Relaxed structures from a DFT study of Ga substituting for Ag at the Σ5 (310)[001] symmetric tilt grain boundary in fcc Ag; one Ga atom per 0.27 nm² of boundary, pulled along its normal at 0 K with the lateral lattice held, 40-site bicrystal 4.1 Å across at its narrowest with boundaries 13 Å apart

They can include metastable forms, forms that only their symmetry keeps from distorting, and reference structures, such as a clean host or a free molecule. Many lattices were held, and may come from another functional. Learned potentials proposed many of the starting structures, and made any amorphous part.

A periodic cell (40 Ag atoms), relaxed in r2SCAN with the lattice held, which leaves a tensile stress of 0.6 GPa along z:
40
Lattice="4.1059 0 0 0 6.492 0 0 0 26.7548" pbc="T T T"
Ag 3.077 2.131 0.015
Ag 1.023 4.238 0.007
Ag 1.023 0.345 1.332
Ag 3.076 4.851 1.809
Ag 1.023 2.904 2.437
Ag 3.076 0.997 3.135
Ag 1.023 5.49 3.795
Ag 3.076 3.569 4.423
Ag 1.023 1.625 5.062
Ag 3.077 6.165 5.732
Ag 1.024 4.22 6.377
Ag 3.077 2.276 7.016
Ag 1.024 0.331 7.662
Ag 3.076 4.87 8.332
Ag 1.023 2.927 8.97
Ag 3.077 1.005 9.599
Ag 1.023 5.499 10.258
Ag 3.077 3.591 10.956
Ag 1.024 1.643 11.584
Ag 3.076 6.15 12.06
Ag 3.077 2.255 13.386
Ag 1.022 4.362 13.373
Ag 3.077 6.145 14.709
Ag 1.024 1.64 15.186
Ag 3.077 3.587 15.815
Ag 1.023 5.495 16.512
Ag 3.076 1.001 17.171
Ag 1.023 2.923 17.8
Ag 3.076 4.867 18.438
Ag 1.022 0.328 19.108
Ag 3.076 2.273 19.754
Ag 1.023 4.218 20.392
Ag 3.075 6.163 21.038
Ag 1.023 1.624 21.708
Ag 3.076 3.568 22.346
Ag 1.023 5.49 22.975
Ag 3.076 0.996 23.634
Ag 1.023 2.904 24.331
Ag 3.076 4.852 24.96
Ag 1.023 0.348 25.439

A periodic cell (40 Ag atoms), relaxed in r2SCAN with the lattice held, which leaves a tensile stress of 3.5 GPa along z:
40
Lattice="4.1059 0 0 0 6.492 0 0 0 27.5574" pbc="T T T"
Ag 3.077 2.083 0.001
Ag 1.024 4.185 0.009
Ag 1.024 0.307 1.361
Ag 3.077 4.805 1.879
Ag 1.025 2.874 2.519
Ag 3.078 0.96 3.239
Ag 1.025 5.472 3.903
Ag 3.078 3.548 4.562
Ag 1.025 1.611 5.215
Ag 3.078 6.156 5.905
Ag 1.025 4.217 6.565
Ag 3.078 2.276 7.231
Ag 1.025 0.337 7.89
Ag 3.077 4.882 8.581
Ag 1.024 2.945 9.235
Ag 3.077 1.022 9.891
Ag 1.024 5.534 10.557
Ag 3.077 3.62 11.28
Ag 1.024 1.69 11.917
Ag 3.076 6.19 12.432
Ag 3.076 2.304 13.791
Ag 1.022 4.406 13.762
Ag 3.075 6.175 15.138
Ag 1.022 1.679 15.658
Ag 3.075 3.611 16.301
Ag 1.022 5.526 17.018
Ag 3.075 1.014 17.68
Ag 1.022 2.938 18.341
Ag 3.075 4.877 18.994
Ag 1.022 0.332 19.685
Ag 3.075 2.272 20.343
Ag 1.023 4.213 21.01
Ag 3.076 6.153 21.669
Ag 1.023 1.608 22.36
Ag 3.076 3.546 23.013
Ag 1.024 5.47 23.671
Ag 3.076 0.958 24.335
Ag 1.024 2.872 25.056
Ag 3.077 4.804 25.695
Ag 1.024 0.305 26.212

A periodic cell (40 Ag atoms), relaxed in r2SCAN with the lattice held, which leaves a tensile stress of 5.6 GPa along z:
40
Lattice="4.1059 0 0 0 6.492 0 0 0 28.3601" pbc="T T T"
Ag 3.076 2.073 0.018
Ag 1.025 4.171 0.005
Ag 1.026 0.299 1.388
Ag 3.079 4.792 1.947
Ag 1.027 2.871 2.596
Ag 3.079 0.948 3.341
Ag 1.026 5.473 4.007
Ag 3.08 3.547 4.695
Ag 1.026 1.611 5.366
Ag 3.079 6.159 6.076
Ag 1.027 4.222 6.748
Ag 3.079 2.283 7.443
Ag 1.026 0.344 8.115
Ag 3.079 4.893 8.826
Ag 1.026 2.957 9.496
Ag 3.079 1.03 10.184
Ag 1.026 5.556 10.851
Ag 3.079 3.633 11.595
Ag 1.026 1.712 12.244
Ag 3.079 6.205 12.802
Ag 3.079 2.331 14.189
Ag 1.025 4.43 14.159
Ag 3.079 6.195 15.566
Ag 1.026 1.705 16.127
Ag 3.08 3.627 16.78
Ag 1.027 5.55 17.521
Ag 3.08 1.024 18.186
Ag 1.028 2.951 18.876
Ag 3.08 4.888 19.546
Ag 1.027 0.339 20.257
Ag 3.08 2.278 20.928
Ag 1.027 4.218 21.624
Ag 3.08 6.156 22.295
Ag 1.027 1.609 23.006
Ag 3.08 3.545 23.676
Ag 1.027 5.473 24.365
Ag 3.08 0.946 25.03
Ag 1.028 2.87 25.775
Ag 3.08 4.791 26.425
Ag 1.027 0.301 26.985

A periodic cell (40 Ag atoms), relaxed in r2SCAN with the lattice held, which leaves a tensile stress of 7.4 GPa along z:
40
Lattice="4.1059 0 0 0 6.492 0 0 0 29.1627" pbc="T T T"
Ag 3.082 2.075 0.487
Ag 1.027 0.197 1.454
Ag 3.08 4.73 2.025
Ag 1.027 2.823 2.67
Ag 3.08 0.9 3.456
Ag 1.027 5.434 4.145
Ag 3.08 3.515 4.837
Ag 1.027 1.593 5.526
Ag 3.081 6.15 6.246
Ag 1.028 4.217 6.937
Ag 3.081 2.288 7.652
Ag 1.028 0.355 8.343
Ag 3.081 4.912 9.061
Ag 1.029 2.989 9.752
Ag 3.082 1.069 10.443
Ag 1.029 5.604 11.132
Ag 3.083 3.679 11.915
Ag 1.03 1.77 12.561
Ag 3.083 6.301 13.134
Ag 1.032 4.424 14.106
Ag 3.082 2.361 14.63
Ag 3.08 6.118 15.956
Ag 1.028 1.644 16.602
Ag 3.08 3.575 17.322
Ag 1.028 5.516 18.03
Ag 3.081 0.972 18.678
Ag 1.028 2.915 19.419
Ag 3.081 4.871 20.107
Ag 1.028 0.327 20.826
Ag 3.081 2.273 21.513
Ag 1.027 4.225 22.233
Ag 3.08 6.171 22.921
Ag 1.027 1.627 23.639
Ag 3.08 3.583 24.328
Ag 1.027 5.528 25.07
Ag 3.079 0.984 25.717
Ag 1.026 2.926 26.425
Ag 3.078 4.857 27.145
Ag 1.024 0.386 27.795
Ag 1.027 4.14 29.117

A periodic cell (40 Ag atoms), relaxed in r2SCAN with the lattice held, which leaves a tensile stress of 8.8 GPa along z:
40
Lattice="4.1059 0 0 0 6.492 0 0 0 29.9654" pbc="T T T"
Ag 3.087 2.141 0.659
Ag 1.035 0.221 1.486
Ag 3.088 4.763 2.113
Ag 1.035 2.848 2.776
Ag 3.088 0.912 3.567
Ag 1.036 5.452 4.266
Ag 3.089 3.524 4.981
Ag 1.036 1.596 5.688
Ag 3.089 6.149 6.417
Ag 1.036 4.21 7.126
Ag 3.089 2.276 7.863
Ag 1.036 0.337 8.573
Ag 3.089 4.89 9.299
Ag 1.036 2.962 10.008
Ag 3.088 1.035 10.721
Ag 1.035 5.576 11.421
Ag 3.087 3.642 12.212
Ag 1.035 1.729 12.875
Ag 3.087 6.273 13.499
Ag 1.035 4.354 14.33
Ag 3.083 2.33 15.043
Ag 3.078 6.124 16.401
Ag 1.026 1.641 17.1
Ag 3.079 3.571 17.83
Ag 1.025 5.517 18.553
Ag 3.079 0.969 19.203
Ag 1.025 2.915 19.967
Ag 3.079 4.874 20.673
Ag 1.026 0.332 21.404
Ag 3.079 2.28 22.111
Ag 1.026 4.231 22.84
Ag 3.08 6.178 23.547
Ag 1.026 1.634 24.278
Ag 3.08 3.593 24.985
Ag 1.026 5.54 25.747
Ag 3.079 0.992 26.397
Ag 1.027 2.936 27.119
Ag 3.081 4.864 27.85
Ag 1.027 0.378 28.548
Ag 1.032 4.168 29.906

A periodic cell (40 Ag atoms), relaxed in r2SCAN with the lattice held, which leaves a tensile stress of 9.2 GPa along z:
40
Lattice="4.1059 0 0 0 6.492 0 0 0 30.3667" pbc="T T T"
Ag 3.085 2.213 0.774
Ag 1.034 0.266 1.5
Ag 3.087 4.819 2.173
Ag 1.035 2.889 2.852
Ag 3.089 0.943 3.63
Ag 1.037 5.488 4.34
Ag 3.091 3.55 5.057
Ag 1.038 1.616 5.778
Ag 3.093 6.162 6.502
Ag 1.04 4.218 7.223
Ag 3.094 2.276 7.965
Ag 1.041 0.33 8.682
Ag 3.096 4.879 9.413
Ag 1.042 2.943 10.129
Ag 3.095 1.007 10.848
Ag 1.043 5.553 11.558
Ag 3.095 3.606 12.33
Ag 1.041 1.674 13.014
Ag 3.094 6.228 13.691
Ag 1.04 4.278 14.406
Ag 3.09 2.291 15.236
Ag 3.082 6.165 16.669
Ag 1.03 1.663 17.36
Ag 3.08 3.583 18.105
Ag 1.027 5.525 18.832
Ag 3.08 0.974 19.481
Ag 1.026 2.916 20.251
Ag 3.078 4.875 20.967
Ag 1.024 0.329 21.703
Ag 3.077 2.276 22.414
Ag 1.023 4.223 23.146
Ag 3.076 6.169 23.861
Ag 1.023 1.624 24.592
Ag 3.076 3.582 25.312
Ag 1.024 5.525 26.079
Ag 3.077 0.975 26.731
Ag 1.024 2.918 27.458
Ag 3.078 4.84 28.201
Ag 1.026 0.338 28.894
Ag 1.03 4.206 30.321

A periodic cell (40 Ag atoms), relaxed in r2SCAN with the lattice held, which leaves a tensile stress of 9.4 GPa along z:
40
Lattice="4.1059 0 0 0 6.492 0 0 0 30.5674" pbc="T T T"
Ag 3.087 2.246 0.83
Ag 1.035 0.284 1.507
Ag 3.088 4.839 2.201
Ag 1.035 2.902 2.892
Ag 3.088 0.951 3.661
Ag 1.034 5.498 4.376
Ag 3.089 3.558 5.095
Ag 1.038 1.62 5.817
Ag 3.092 6.166 6.549
Ag 1.039 4.218 7.27
Ag 3.094 2.274 8.014
Ag 1.041 0.326 8.734
Ag 3.092 4.87 9.466
Ag 1.04 2.933 10.186
Ag 3.095 0.993 10.907
Ag 1.043 5.538 11.622
Ag 3.094 3.585 12.389
Ag 1.041 1.646 13.081
Ag 3.092 6.203 13.78
Ag 1.04 4.239 14.449
Ag 3.093 2.265 15.324
Ag 3.088 6.186 16.808
Ag 1.035 1.677 17.488
Ag 3.087 3.592 18.245
Ag 1.033 5.534 18.971
Ag 3.087 0.983 19.622
Ag 1.035 2.92 20.394
Ag 3.086 4.876 21.114
Ag 1.033 0.328 21.85
Ag 3.084 2.273 22.565
Ag 1.031 4.219 23.296
Ag 3.085 6.164 24.014
Ag 1.03 1.617 24.746
Ag 3.084 3.573 25.469
Ag 1.03 5.513 26.239
Ag 3.082 0.961 26.89
Ag 1.029 2.903 27.615
Ag 3.085 4.82 28.372
Ag 1.031 0.313 29.055
Ag 1.034 4.223 30.528

A periodic cell (40 Ag atoms), relaxed in PBEsol with the lattice held, which leaves a tensile stress of 0.7 GPa along z:
40
Lattice="4.0529 0 0 0 6.4082 0 0 0 26.4097" pbc="T T T"
Ag 1.014 4.182 -0.001
Ag 1.012 0.337 1.306
Ag 3.039 4.785 1.777
Ag 1.012 2.862 2.396
Ag 3.038 0.98 3.085
Ag 1.013 5.416 3.738
Ag 3.039 3.518 4.355
Ag 1.012 1.6 4.989
Ag 3.039 6.081 5.647
Ag 1.013 4.159 6.287
Ag 3.039 2.243 6.917
Ag 1.013 0.32 7.556
Ag 3.039 4.802 8.215
Ag 1.013 2.883 8.849
Ag 3.04 0.986 9.466
Ag 1.013 5.421 10.118
Ag 3.04 3.54 10.808
Ag 1.014 1.616 11.428
Ag 3.039 6.066 11.897
Ag 3.041 2.221 13.205
Ag 1.015 4.304 13.198
Ag 3.042 6.063 14.511
Ag 1.015 1.614 14.981
Ag 3.042 3.538 15.603
Ag 1.016 5.42 16.29
Ag 3.042 0.985 16.943
Ag 1.015 2.883 17.559
Ag 3.042 4.802 18.194
Ag 1.016 0.32 18.852
Ag 3.042 2.243 19.492
Ag 1.016 4.159 20.121
Ag 3.042 6.082 20.761
Ag 1.016 1.6 21.419
Ag 3.043 3.519 22.054
Ag 1.016 5.416 22.671
Ag 3.043 0.981 23.323
Ag 1.017 2.863 24.012
Ag 3.042 4.788 24.631
Ag 1.016 0.338 25.102
Ag 3.039 2.101 26.406

A periodic cell (40 Ag atoms), relaxed in PBEsol with the lattice held, which leaves a tensile stress of 4.1 GPa along z:
40
Lattice="4.0529 0 0 0 6.4082 0 0 0 27.202" pbc="T T T"
Ag 1.006 4.128 0.001
Ag 1.006 0.302 1.334
Ag 3.032 4.744 1.846
Ag 1.006 2.835 2.48
Ag 3.032 0.947 3.189
Ag 1.006 5.402 3.845
Ag 3.033 3.503 4.492
Ag 1.006 1.59 5.142
Ag 3.032 6.077 5.82
Ag 1.006 4.161 6.472
Ag 3.032 2.248 7.129
Ag 1.006 0.332 7.781
Ag 3.032 4.818 8.46
Ag 1.006 2.906 9.108
Ag 3.032 1.006 9.756
Ag 1.006 5.461 10.412
Ag 3.033 3.573 11.123
Ag 1.006 1.664 11.754
Ag 3.033 6.106 12.266
Ag 3.033 2.275 13.6
Ag 1.007 4.35 13.615
Ag 3.033 6.108 14.937
Ag 1.006 1.664 15.448
Ag 3.032 3.573 16.078
Ag 1.006 5.46 16.79
Ag 3.032 1.006 17.448
Ag 1.006 2.904 18.093
Ag 3.033 4.817 18.743
Ag 1.006 0.329 19.421
Ag 3.032 2.245 20.073
Ag 1.006 4.157 20.73
Ag 3.032 6.073 21.382
Ag 1.006 1.586 22.06
Ag 3.032 3.497 22.71
Ag 1.006 5.396 23.356
Ag 3.032 0.941 24.013
Ag 1.006 2.829 24.726
Ag 3.032 4.737 25.356
Ag 1.006 0.294 25.866
Ag 3.031 2.053 27.198

A periodic cell (40 Ag atoms), relaxed in PBEsol with the lattice held, which leaves a tensile stress of 6.6 GPa along z:
40
Lattice="4.0529 0 0 0 6.4082 0 0 0 27.9943" pbc="T T T"
Ag 3.031 2.037 0.019
Ag 1.006 4.108 -0.001
Ag 1.006 0.278 1.366
Ag 3.032 4.714 1.918
Ag 1.006 2.816 2.555
Ag 3.032 0.919 3.295
Ag 1.005 5.386 3.953
Ag 3.032 3.485 4.629
Ag 1.005 1.575 5.294
Ag 3.032 6.064 5.992
Ag 1.005 4.15 6.658
Ag 3.031 2.238 7.34
Ag 1.005 0.325 8.007
Ag 3.031 4.814 8.704
Ag 1.004 2.903 9.369
Ag 3.031 1.001 10.047
Ag 1.004 5.47 10.704
Ag 3.031 3.573 11.439
Ag 1.004 1.674 12.081
Ag 3.03 6.109 12.636
Ag 3.031 2.29 13.995
Ag 1.003 4.362 14.022
Ag 3.031 6.121 15.364
Ag 1.004 1.683 15.915
Ag 3.032 3.582 16.552
Ag 1.005 5.479 17.291
Ag 3.031 1.012 17.951
Ag 1.005 2.913 18.626
Ag 3.031 4.823 19.291
Ag 1.005 0.334 19.989
Ag 3.032 2.247 20.655
Ag 1.005 4.16 21.338
Ag 3.032 6.073 22.004
Ag 1.005 1.584 22.702
Ag 3.032 3.494 23.366
Ag 1.006 5.396 24.044
Ag 3.032 0.928 24.701
Ag 1.006 2.825 25.436
Ag 3.032 4.724 26.079
Ag 1.006 0.289 26.633

A periodic cell (40 Ag atoms), relaxed in PBEsol with the lattice held, which leaves a tensile stress of 8.6 GPa along z:
40
Lattice="4.0529 0 0 0 6.4082 0 0 0 28.7866" pbc="T T T"
Ag 3.032 1.969 0.458
Ag 1.005 0.096 1.409
Ag 3.032 4.565 1.982
Ag 1.005 2.674 2.605
Ag 3.032 0.764 3.386
Ag 1.005 5.233 4.065
Ag 3.031 3.327 4.747
Ag 1.006 1.419 5.435
Ag 3.032 5.909 6.144
Ag 1.006 3.989 6.822
Ag 3.032 2.074 7.527
Ag 1.006 0.163 8.211
Ag 3.033 4.658 8.908
Ag 1.006 2.733 9.587
Ag 3.031 0.821 10.325
Ag 1.005 5.318 10.965
Ag 3.032 3.408 11.63
Ag 1.005 1.502 12.387
Ag 3.031 5.916 13.029
Ag 3.031 2.369 14.309
Ag 1.004 4.435 14.845
Ag 3.031 6.305 15.802
Ag 1.003 1.834 16.374
Ag 3.03 3.724 16.997
Ag 1.003 5.632 17.778
Ag 3.029 1.162 18.457
Ag 1.003 3.067 19.138
Ag 3.03 4.974 19.825
Ag 1.003 0.482 20.536
Ag 3.029 2.401 21.212
Ag 1.002 4.314 21.919
Ag 3.029 6.223 22.601
Ag 1.002 1.729 23.299
Ag 3.028 3.652 23.979
Ag 1.003 5.562 24.714
Ag 3.029 1.065 25.355
Ag 1.002 2.973 26.026
Ag 3.029 4.876 26.774
Ag 1.002 0.459 27.419
Ag 1.004 4.032 28.701

A periodic cell (40 Ag atoms), relaxed in PBEsol with the lattice held, which leaves a tensile stress of 10.3 GPa along z:
40
Lattice="4.0529 0 0 0 6.4082 0 0 0 29.5789" pbc="T T T"
Ag 3.034 1.994 0.564
Ag 1.007 0.099 1.446
Ag 3.034 4.571 2.054
Ag 1.008 2.679 2.695
Ag 3.034 0.761 3.486
Ag 1.008 5.234 4.176
Ag 3.034 3.322 4.88
Ag 1.008 1.408 5.586
Ag 3.034 5.897 6.311
Ag 1.007 3.974 7
Ag 3.034 2.057 7.725
Ag 1.007 0.141 8.427
Ag 3.034 4.633 9.139
Ag 1.007 2.705 9.833
Ag 3.033 0.788 10.594
Ag 1.007 5.288 11.24
Ag 3.033 3.372 11.921
Ag 1.007 1.462 12.683
Ag 3.033 5.879 13.4
Ag 3.033 2.348 14.676
Ag 1.007 4.404 15.352
Ag 3.034 6.299 16.237
Ag 1.006 1.825 16.843
Ag 3.033 3.717 17.485
Ag 1.007 5.633 18.277
Ag 3.033 1.161 18.963
Ag 1.007 3.072 19.67
Ag 3.033 4.986 20.375
Ag 1.007 0.496 21.098
Ag 3.033 2.418 21.79
Ag 1.006 4.334 22.512
Ag 3.033 6.249 23.216
Ag 1.006 1.758 23.926
Ag 3.033 3.684 24.62
Ag 1.006 5.6 25.381
Ag 3.033 1.101 26.026
Ag 1.006 3.017 26.71
Ag 3.032 4.927 27.469
Ag 1.006 0.506 28.185
Ag 1.007 4.049 29.465

A periodic cell (40 Ag atoms), relaxed in PBEsol with the lattice held, which leaves a tensile stress of 11.0 GPa along z:
40
Lattice="4.0529 0 0 0 6.4082 0 0 0 29.975" pbc="T T T"
Ag 3.032 2.023 0.634
Ag 1.005 0.116 1.474
Ag 3.032 4.59 2.104
Ag 1.005 2.693 2.757
Ag 3.032 0.774 3.545
Ag 1.004 5.247 4.245
Ag 3.03 3.331 4.958
Ag 1.004 1.414 5.672
Ag 3.03 5.903 6.401
Ag 1.004 3.979 7.101
Ag 3.031 2.061 7.83
Ag 1.004 0.143 8.541
Ag 3.031 4.631 9.26
Ag 1.004 2.701 9.961
Ag 3.03 0.783 10.733
Ag 1.004 5.281 11.379
Ag 3.03 3.365 12.073
Ag 1.005 1.451 12.831
Ag 3.032 5.876 13.586
Ag 3.035 2.332 14.869
Ag 1.009 4.38 15.617
Ag 3.036 6.286 16.462
Ag 1.009 1.812 17.09
Ag 3.036 3.707 17.742
Ag 1.01 5.627 18.533
Ag 3.036 1.153 19.229
Ag 1.011 3.067 19.943
Ag 3.037 4.985 20.656
Ag 1.011 0.496 21.388
Ag 3.037 2.42 22.086
Ag 1.011 4.337 22.816
Ag 3.037 6.254 23.524
Ag 1.01 1.766 24.245
Ag 3.037 3.696 24.948
Ag 1.01 5.614 25.717
Ag 3.036 1.114 26.365
Ag 1.01 3.03 27.058
Ag 3.036 4.943 27.815
Ag 1.008 0.516 28.57
Ag 1.007 4.071 29.855

A periodic cell (40 Ag atoms), relaxed in PBEsol with the lattice held, which leaves a tensile stress of 11.1 GPa along z:
40
Lattice="4.0529 0 0 0 6.4082 0 0 0 30.1731" pbc="T T T"
Ag 3.034 2.12 0.712
Ag 1.008 0.193 1.478
Ag 3.035 4.674 2.137
Ag 1.008 2.772 2.802
Ag 3.035 0.85 3.574
Ag 1.009 5.328 4.279
Ag 3.035 3.411 4.997
Ag 1.009 1.493 5.712
Ag 3.035 5.982 6.44
Ag 1.009 4.058 7.147
Ag 3.035 2.14 7.874
Ag 1.008 0.222 8.588
Ag 3.035 4.71 9.307
Ag 1.008 2.782 10.015
Ag 3.035 0.864 10.782
Ag 1.009 5.358 11.428
Ag 3.035 3.445 12.144
Ag 1.008 1.54 12.884
Ag 3.035 5.988 13.618
Ag 3.035 2.274 14.974
Ag 1.006 4.283 15.799
Ag 3.034 6.21 16.563
Ag 1.006 1.728 17.223
Ag 3.033 3.633 17.888
Ag 1.007 5.557 18.661
Ag 3.033 1.08 19.366
Ag 1.006 2.997 20.084
Ag 3.032 4.914 20.798
Ag 1.006 0.426 21.526
Ag 3.033 2.351 22.233
Ag 1.006 4.27 22.962
Ag 3.033 6.188 23.674
Ag 1.006 1.7 24.394
Ag 3.032 3.629 25.102
Ag 1.006 5.547 25.869
Ag 3.033 1.054 26.516
Ag 1.007 2.967 27.232
Ag 3.033 4.872 27.971
Ag 1.007 0.426 28.71
Ag 1.005 4.131 30.06

A periodic cell (40 Ag atoms), relaxed in RPBE with the lattice held, which leaves a tensile stress of 0.4 GPa along z:
40
Lattice="4.2114 0 0 0 6.6588 0 0 0 27.4423" pbc="T T T"
Ag 3.156 2.2 0.008
Ag 1.05 4.355 0.001
Ag 1.049 0.348 1.366
Ag 3.156 4.967 1.858
Ag 1.048 2.975 2.497
Ag 3.155 1.015 3.216
Ag 1.048 5.625 3.888
Ag 3.154 3.653 4.538
Ag 1.049 1.659 5.185
Ag 3.154 6.314 5.876
Ag 1.048 4.319 6.535
Ag 3.154 2.32 7.19
Ag 1.048 0.327 7.85
Ag 3.154 4.981 8.539
Ag 1.048 2.987 9.187
Ag 3.154 1.015 9.837
Ag 1.049 5.625 10.509
Ag 3.154 3.666 11.224
Ag 1.049 1.672 11.869
Ag 3.154 6.291 12.361
Ag 3.156 2.295 13.723
Ag 1.05 4.451 13.727
Ag 3.157 6.299 15.087
Ag 1.051 1.679 15.579
Ag 3.157 3.672 16.22
Ag 1.051 5.632 16.938
Ag 3.157 1.023 17.61
Ag 1.051 2.994 18.26
Ag 3.157 4.989 18.907
Ag 1.051 0.335 19.597
Ag 3.157 2.329 20.256
Ag 1.051 4.328 20.912
Ag 3.157 6.322 21.571
Ag 1.051 1.668 22.26
Ag 3.157 3.662 22.908
Ag 1.051 5.635 23.558
Ag 3.157 1.024 24.23
Ag 1.051 2.984 24.945
Ag 3.157 4.978 25.59
Ag 1.051 0.358 26.082

A periodic cell (40 Ag atoms), relaxed in RPBE with the lattice held, which leaves a tensile stress of 2.4 GPa along z:
40
Lattice="4.2114 0 0 0 6.6588 0 0 0 28.2655" pbc="T T T"
Ag 1.047 4.306 0.001
Ag 1.048 0.311 1.395
Ag 3.153 4.923 1.931
Ag 1.049 2.947 2.582
Ag 3.154 0.979 3.326
Ag 1.048 5.611 3.999
Ag 3.154 3.637 4.681
Ag 1.048 1.648 5.344
Ag 3.154 6.308 6.054
Ag 1.048 4.32 6.727
Ag 3.154 2.327 7.412
Ag 1.048 0.338 8.083
Ag 3.154 4.999 8.794
Ag 1.048 3.01 9.459
Ag 3.154 1.037 10.139
Ag 1.049 5.668 10.812
Ag 3.154 3.701 11.555
Ag 1.048 1.722 12.207
Ag 3.154 6.335 12.743
Ag 3.153 2.345 14.135
Ag 1.044 4.491 14.145
Ag 3.153 6.337 15.528
Ag 1.047 1.724 16.065
Ag 3.153 3.702 16.716
Ag 1.047 5.67 17.457
Ag 3.153 1.04 18.132
Ag 1.047 3.014 18.813
Ag 3.153 5.003 19.477
Ag 1.047 0.344 20.186
Ag 3.153 2.332 20.858
Ag 1.047 4.327 21.544
Ag 3.153 6.314 22.216
Ag 1.047 1.655 22.926
Ag 3.152 3.644 23.59
Ag 1.047 5.619 24.272
Ag 3.152 0.988 24.945
Ag 1.047 2.956 25.684
Ag 3.152 4.935 26.341
Ag 1.046 0.321 26.875
Ag 3.151 2.16 28.261

A periodic cell (40 Ag atoms), relaxed in RPBE with the lattice held, which leaves a tensile stress of 3.9 GPa along z:
40
Lattice="4.2114 0 0 0 6.6588 0 0 0 29.0888" pbc="T T T"
Ag 1.052 4.293 0.002
Ag 1.052 0.31 1.423
Ag 3.158 4.916 2.003
Ag 1.051 2.948 2.667
Ag 3.157 0.972 3.433
Ag 1.052 5.615 4.107
Ag 3.158 3.638 4.818
Ag 1.052 1.649 5.5
Ag 3.158 6.312 6.228
Ag 1.051 4.325 6.916
Ag 3.158 2.333 7.629
Ag 1.051 0.347 8.316
Ag 3.157 5.009 9.045
Ag 1.052 3.022 9.729
Ag 3.157 1.045 10.437
Ag 1.052 5.687 11.112
Ag 3.158 3.711 11.885
Ag 1.052 1.743 12.54
Ag 3.157 6.352 13.119
Ag 3.156 2.357 14.548
Ag 1.045 4.501 14.53
Ag 3.158 6.338 15.965
Ag 1.052 1.732 16.548
Ag 3.158 3.701 17.211
Ag 1.052 5.677 17.976
Ag 3.158 1.031 18.65
Ag 1.052 3.01 19.361
Ag 3.158 4.999 20.044
Ag 1.052 0.336 20.771
Ag 3.157 2.323 21.459
Ag 1.052 4.315 22.171
Ag 3.157 6.302 22.86
Ag 1.052 1.64 23.588
Ag 3.157 3.627 24.269
Ag 1.052 5.605 24.98
Ag 3.157 0.963 25.656
Ag 1.052 2.939 26.426
Ag 3.157 4.907 27.084
Ag 1.052 0.299 27.662
Ag 3.16 2.148 29.068

A periodic cell (40 Ag atoms), relaxed in RPBE with the lattice held, which leaves a tensile stress of 5.4 GPa along z:
40
Lattice="4.2114 0 0 0 6.6588 0 0 0 29.9121" pbc="T T T"
Ag 1.05 4.296 0.002
Ag 1.05 0.316 1.455
Ag 3.155 4.916 2.077
Ag 1.049 2.953 2.756
Ag 3.156 0.971 3.543
Ag 1.049 5.621 4.217
Ag 3.155 3.641 4.958
Ag 1.049 1.65 5.659
Ag 3.154 6.315 6.404
Ag 1.049 4.326 7.11
Ag 3.155 2.335 7.846
Ag 1.048 0.347 8.552
Ag 3.154 5.011 9.295
Ag 1.048 3.021 10
Ag 3.155 1.041 10.739
Ag 1.048 5.692 11.413
Ag 3.154 3.709 12.206
Ag 1.048 1.746 12.878
Ag 3.153 6.348 13.499
Ag 1.045 4.509 14.943
Ag 3.153 2.36 14.959
Ag 3.154 6.335 16.407
Ag 1.05 1.733 17.035
Ag 3.155 3.699 17.711
Ag 1.05 5.682 18.498
Ag 3.154 1.031 19.172
Ag 1.05 3.011 19.914
Ag 3.155 5.002 20.617
Ag 1.049 0.338 21.36
Ag 3.154 2.328 22.067
Ag 1.049 4.318 22.803
Ag 3.155 6.308 23.509
Ag 1.049 1.644 24.254
Ag 3.155 3.635 24.956
Ag 1.049 5.616 25.697
Ag 3.155 0.964 26.371
Ag 1.049 2.948 27.16
Ag 3.156 4.911 27.837
Ag 1.05 0.31 28.457
Ag 3.156 2.148 29.896

A periodic cell (40 Ag atoms), relaxed in RPBE with the lattice held, which leaves a tensile stress of 6.0 GPa along z:
40
Lattice="4.2114 0 0 0 6.6588 0 0 0 30.7353" pbc="T T T"
Ag 1.046 4.288 0.087
Ag 1.048 0.352 1.526
Ag 3.154 4.976 2.237
Ag 1.048 3.011 2.989
Ag 3.153 1.027 3.728
Ag 1.048 5.696 4.384
Ag 3.154 3.709 5.163
Ag 1.049 1.706 5.882
Ag 3.155 6.373 6.62
Ag 1.049 4.386 7.341
Ag 3.154 2.394 8.084
Ag 1.049 0.397 8.812
Ag 3.154 5.063 9.555
Ag 1.048 3.078 10.28
Ag 3.153 1.092 11.011
Ag 1.049 5.747 11.729
Ag 3.153 3.752 12.524
Ag 1.047 1.778 13.192
Ag 3.153 6.438 13.859
Ag 1.047 4.445 14.647
Ag 3.152 2.372 15.457
Ag 3.15 6.304 16.888
Ag 1.045 1.681 17.604
Ag 3.151 3.647 18.354
Ag 1.046 5.63 19.093
Ag 3.151 0.961 19.748
Ag 1.045 2.948 20.528
Ag 3.151 4.952 21.249
Ag 1.045 0.287 21.985
Ag 3.151 2.272 22.707
Ag 1.044 4.265 23.449
Ag 3.15 6.263 24.176
Ag 1.045 1.596 24.922
Ag 3.15 3.583 25.643
Ag 1.044 5.568 26.376
Ag 3.15 0.914 27.095
Ag 1.044 2.911 27.888
Ag 3.15 4.884 28.559
Ag 1.044 0.223 29.227
Ag 3.15 2.218 30.008
